Relaxed structures: Zn0.25Cd0.75Se/MgSe0.75Te0.25 on Zn0.125Cd0.875Se(001)

Each layer is strained to the substrate's lattice, and an alloy is one quasirandom cell.

Bulk Zn0.25Cd0.75Se, strained in its (001) plane (12 Cd, 16 Se and 4 Zn atoms), relaxed in r2SCAN+rVV10:
32
Lattice="8.5659 0 0 0 8.5659 0 0 0 11.8128" pbc="T T T"
Zn 0.081 0.025 0.782
Cd 4.217 0.026 0.788
Cd 0.07 4.256 0.754
Cd 4.202 4.252 0.77
Se 6.543 0.015 2.081
Se 6.421 4.281 2.179
Se 2.038 0.002 2.316
Se 2.132 4.284 2.406
Zn 2.122 2.125 3.654
Cd 6.437 2.117 3.66
Zn 2.121 6.442 3.664
Cd 6.439 6.459 3.662
Se 4.165 2.133 5.027
Se 0.112 2.144 5.059
Se 0.118 6.423 5.091
Se 4.16 6.431 5.058
Cd 0.063 0.018 6.609
Cd 4.215 0.016 6.602
Cd 0.055 4.266 6.621
Cd 4.21 4.264 6.612
Se 6.423 0.001 8.055
Se 6.423 4.281 8.092
Se 2.14 0.115 8.225
Se 2.125 4.163 8.259
Zn 2.123 2.119 9.65
Cd 6.459 2.121 9.639
Cd 2.117 6.438 9.625
Cd 6.462 6.443 9.626
Se 4.171 2.136 11.008
Se 0.127 2.025 11.112
Se 4.283 6.426 11.106
Se 0.017 6.542 11.213

A superlattice of the two layers (17 Cd, 24 Mg, 42 Se, 6 Te and 7 Zn atoms), relaxed in r2SCAN:
96
Lattice="8.5659 0 0 0 8.5659 0 0 0 35.8975" pbc="T T T"
Cd 0.05 4.281 0.619
Zn 0.076 0.02 0.706
Cd 4.218 4.197 0.712
Cd 4.206 0.073 0.764
Se 6.553 0.004 2.041
Se 6.441 4.278 2.125
Se 2.011 0.011 2.272
Se 2.105 4.272 2.317
Zn 2.092 2.137 3.617
Cd 6.45 2.117 3.622
Zn 2.116 6.429 3.611
Cd 6.441 6.448 3.627
Se 4.158 2.133 4.981
Se 4.154 6.427 5.021
Se 0.107 2.144 5.056
Se 0.123 6.419 5.066
Cd 0.065 0.009 6.605
Cd 4.213 0.016 6.578
Cd 0.056 4.271 6.618
Cd 4.208 4.259 6.589
Se 6.418 4.282 8.088
Se 6.418 8.564 8.055
Se 2.147 0.113 8.229
Se 2.131 4.165 8.259
Cd 6.461 2.124 9.646
Cd 2.124 6.435 9.645
Cd 6.464 6.439 9.641
Zn 2.131 2.122 9.662
Se 4.177 2.144 11.034
Se 0.13 2.033 11.132
Se 4.288 6.416 11.139
Se 0.019 6.533 11.241
Zn 0.078 0.027 12.618
Cd 4.228 0.027 12.626
Cd 4.202 4.249 12.64
Cd 0.077 4.252 12.624
Se 6.547 0.028 13.94
Se 2.042 0.004 14.146
Se 6.425 4.27 14.062
Se 2.137 4.281 14.301
Zn 2.131 2.091 15.539
Zn 2.125 6.476 15.54
Cd 6.446 6.467 15.524
Cd 6.433 2.11 15.564
Se 4.17 6.48 16.945
Se 0.125 2.105 16.969
Se 4.158 2.087 16.961
Se 0.118 6.466 16.988
Mg 0.137 4.27 18.326
Mg 4.139 4.287 18.319
Mg 0.028 0.021 18.457
Mg 4.246 8.563 18.476
Se 2.123 0.023 19.938
Se 6.435 0.03 19.896
Se 2.133 4.258 19.918
Te 6.426 4.256 19.869
Mg 2.032 6.42 21.31
Mg 2.133 2.14 21.409
Mg 6.533 6.529 21.43
Mg 6.424 2.04 21.536
Se 0.046 2.126 22.935
Se 4.229 2.126 22.928
Se 0.047 6.436 22.941
Te 4.236 6.434 22.94
Mg 0.126 0.002 24.416
Mg 0.106 4.277 24.394
Mg 4.16 0.113 24.52
Mg 4.165 4.165 24.498
Se 2.115 0.014 26.045
Te 6.449 0.013 26.04
Se 2.11 4.264 26.037
Te 6.444 4.271 26.034
Mg 2.128 2.132 27.518
Mg 2.143 6.43 27.493
Mg 6.414 6.42 27.742
Mg 6.422 2.147 27.761
Se 0.067 2.124 29.058
Se 4.205 2.128 29.083
Se 0.07 6.443 29.059
Se 4.206 6.435 29.081
Mg 0.022 0.014 30.528
Mg 0.128 4.273 30.453
Mg 4.153 4.283 30.519
Mg 4.25 8.564 30.569
Se 2.114 0.023 32.013
Se 6.444 0.03 31.979
Se 2.104 4.255 32.073
Te 6.461 4.259 32.051
Mg 1.985 6.449 33.429
Mg 2.111 2.107 33.539
Mg 6.583 6.57 33.55
Mg 6.456 2 33.657
Se 4.246 2.113 34.977
Te 4.244 6.44 34.973
Se 0.046 2.001 35.097
Se 0.05 6.573 35.111
